Relaxed structures: I4/mmm In(101) on C2/m Al2O3(100)

7 cells of In(101) on 4 of Al2O3(100), with [10-1] along [010]; the film is strained by +0.7% and −3.1% in the plane and +2.2% along its normal. The learned potential PET-MAD placed the film on the substrate, for up to three pairs of terminations. DFT then relaxed up to 6 Å on each side of the interface, with the rest of the substrate held and the rest of the film rigid, and the same atoms of each slab alone.

The interface (Al64In35O96), relaxed in r2SCAN+rVV10:
195
Lattice="-5.8057 0 0 -2.9028 -11.2194 0 0 0 50.4" pbc="T T F"
O -7.257 -10.081 7.66
O -4.354 -10.081 7.66
O -7.258 -6.909 7.684
O -4.355 -6.909 7.684
O -4.354 -4.471 7.66
O -1.451 -4.471 7.66
O -4.355 -1.299 7.684
O -1.452 -1.299 7.684
Al -5.805 -5.686 7.918
Al -2.902 -5.686 7.918
Al -5.805 -0.076 7.918
Al -2.902 -0.076 7.918
Al -7.256 -8.501 8.498
Al -4.354 -8.501 8.498
Al -4.353 -2.891 8.498
Al -1.451 -2.891 8.498
O -5.805 -8.517 9.513
O -2.902 -8.517 9.513
O -5.805 -2.907 9.513
O -2.902 -2.907 9.513
O -5.805 -5.661 9.737
O -2.902 -5.661 9.737
O -5.805 -0.051 9.737
O -2.902 -0.051 9.737
Al -7.256 -5.697 10.704
Al -4.354 -5.697 10.704
Al -4.354 -0.087 10.704
Al -1.451 -0.087 10.704
Al -5.805 -8.421 11.395
Al -2.902 -8.421 11.395
Al -5.805 -2.812 11.395
Al -2.902 -2.812 11.395
O -7.256 -7.254 11.487
O -4.354 -7.254 11.487
O -4.354 -1.645 11.487
O -1.451 -1.645 11.487
O -7.256 -9.765 11.593
O -4.353 -9.765 11.593
O -4.353 -4.156 11.593
O -1.451 -4.156 11.593
O -5.806 -8.584 13.341
O -2.903 -8.584 13.341
O -5.806 -2.974 13.341
O -2.903 -2.974 13.341
O -5.806 -11.114 13.469
O -2.903 -11.114 13.469
Al -7.257 -9.935 13.511
Al -4.354 -9.935 13.511
O -5.806 -5.504 13.469
O -2.903 -5.504 13.469
Al -4.354 -4.326 13.511
Al -1.451 -4.326 13.511
Al -5.806 -7.057 14.279
Al -2.903 -7.057 14.279
Al -5.806 -1.448 14.279
Al -2.903 -1.448 14.279
O -7.257 -7.107 15.261
O -4.354 -7.107 15.261
O -4.354 -1.497 15.261
O -1.451 -1.497 15.261
O -7.257 -9.813 15.37
O -4.354 -9.813 15.37
O -4.354 -4.204 15.37
O -1.451 -4.204 15.37
Al -5.806 -9.863 16.351
Al -2.903 -9.863 16.351
Al -5.806 -4.253 16.351
Al -2.903 -4.253 16.351
Al -7.257 -6.985 17.119
Al -4.354 -6.985 17.119
Al -4.354 -1.375 17.119
Al -1.451 -1.375 17.119
O -5.806 -5.807 17.161
O -2.903 -5.807 17.161
O -5.806 -0.197 17.161
O -2.903 -0.197 17.161
O -5.806 -8.336 17.289
O -2.903 -8.336 17.289
O -5.806 -2.727 17.289
O -2.903 -2.727 17.289
O -7.257 -7.159 19.043
O -4.354 -7.159 19.043
O -4.354 -1.549 19.043
O -1.451 -1.549 19.043
O -7.257 -9.688 19.171
O -4.354 -9.688 19.171
Al -5.806 -8.51 19.213
Al -2.903 -8.51 19.213
O -4.354 -4.079 19.171
O -1.451 -4.079 19.171
Al -5.806 -2.901 19.213
Al -2.903 -2.901 19.213
Al -7.257 -5.632 19.981
Al -4.354 -5.632 19.981
Al -4.354 -0.022 19.981
Al -1.451 -0.022 19.981
O -5.806 -5.681 20.962
O -2.903 -5.681 20.962
O -5.806 -0.072 20.962
O -2.903 -0.072 20.962
O -5.806 -8.388 21.071
O -2.903 -8.388 21.071
O -5.806 -2.779 21.071
O -2.903 -2.779 21.071
Al -7.257 -8.438 22.053
Al -4.354 -8.438 22.053
Al -4.354 -2.828 22.053
Al -1.451 -2.828 22.053
Al -5.806 -11.169 22.821
Al -2.903 -11.169 22.821
Al -5.806 -5.559 22.821
Al -2.903 -5.559 22.821
O -7.257 -9.991 22.863
O -4.354 -9.991 22.863
O -4.354 -4.381 22.863
O -1.451 -4.381 22.863
O -7.257 -6.911 22.991
O -4.354 -6.911 22.991
O -4.354 -1.302 22.991
O -1.451 -1.302 22.991
O -5.808 -5.734 24.747
O -2.905 -5.733 24.747
O -5.808 -0.124 24.746
O -2.905 -0.123 24.748
O -5.809 -8.247 24.863
O -2.906 -8.247 24.86
Al -7.26 -7.078 24.936
Al -4.357 -7.078 24.936
O -5.809 -2.637 24.86
O -2.906 -2.636 24.863
Al -4.358 -1.468 24.936
Al -1.454 -1.468 24.936
Al -5.81 -9.804 25.648
Al -2.907 -9.803 25.644
Al -5.81 -4.194 25.645
Al -2.907 -4.194 25.646
O -7.264 -9.84 26.615
O -4.356 -9.84 26.614
O -4.359 -4.23 26.614
O -1.455 -4.23 26.614
O -7.262 -6.981 26.816
O -4.357 -6.982 26.816
O -4.36 -1.372 26.817
O -1.453 -1.372 26.816
Al -5.81 -7 27.822
Al -2.907 -6.999 27.826
Al -5.81 -1.391 27.827
Al -2.907 -1.39 27.822
Al -7.259 -9.814 28.44
Al -4.363 -9.815 28.438
Al -4.359 -4.205 28.438
Al -1.458 -4.205 28.438
O -5.81 -8.585 28.635
O -2.909 -8.584 28.649
O -5.811 -2.977 28.645
O -2.908 -2.974 28.639
O -5.811 -11.037 28.662
O -2.908 -11.038 28.678
O -5.812 -5.429 28.668
O -2.908 -5.426 28.668
In -2.985 -8.094 31.833
In -5.891 -6.464 31.84
In -0.075 -0.069 31.83
In -5.885 -9.682 31.934
In -2.988 -4.9 31.905
In -5.892 -3.255 31.882
In -2.986 -1.684 31.855
In -3.782 -9.738 34.7
In -6.69 -8.125 34.71
In -3.786 -6.537 34.715
In -6.686 -4.928 34.705
In -3.785 -3.323 34.713
In -0.882 -1.717 34.71
In -3.787 -0.123 34.713
In -7.793 -9.946 37.497
In -4.89 -8.343 37.497
In -1.988 -6.74 37.497
In -4.89 -5.138 37.497
In -1.988 -3.535 37.497
In -4.89 -1.932 37.497
In -1.988 -0.329 37.497
In -5.896 -9.954 40.18
In -2.993 -8.351 40.18
In -5.896 -6.748 40.18
In -2.993 -5.146 40.18
In -5.896 -3.543 40.18
In -2.993 -1.94 40.18
In -0.09 -0.337 40.18
In -4.005 -9.941 42.912
In -6.908 -8.338 42.912
In -4.005 -6.735 42.912
In -6.908 -5.132 42.912
In -4.005 -3.529 42.912
In -1.102 -1.927 42.912
In -4.005 -0.324 42.912

The strained slab of I4/mmm In(101) alone (In35), relaxed in r2SCAN+rVV10:
35
Lattice="-5.8057 0 0 -2.9028 -11.2194 0 0 0 24" pbc="T T F"
In -5.845 -9.694 6.441
In -2.941 -8.091 6.441
In -5.843 -6.488 6.441
In -2.94 -4.886 6.441
In -5.844 -3.282 6.441
In -2.942 -1.68 6.442
In -0.04 -0.077 6.441
In -4.017 -9.693 9.25
In -6.92 -8.089 9.25
In -4.017 -6.488 9.251
In -6.92 -4.883 9.25
In -4.018 -3.283 9.251
In -1.115 -1.678 9.251
In -4.018 -0.076 9.251
In -8.125 -9.716 12.004
In -5.222 -8.113 12.004
In -2.319 -6.51 12.004
In -5.222 -4.908 12.004
In -2.319 -3.305 12.004
In -5.222 -1.702 12.004
In -2.319 -0.099 12.004
In -6.227 -9.724 14.687
In -3.325 -8.121 14.687
In -6.227 -6.519 14.687
In -3.325 -4.916 14.687
In -6.227 -3.313 14.687
In -3.325 -1.71 14.687
In -0.422 -0.107 14.687
In -4.336 -9.711 17.419
In -7.239 -8.108 17.419
In -4.336 -6.505 17.419
In -1.434 -4.902 17.419
In -4.336 -3.3 17.419
In -1.434 -1.697 17.419
In -4.336 -0.094 17.419
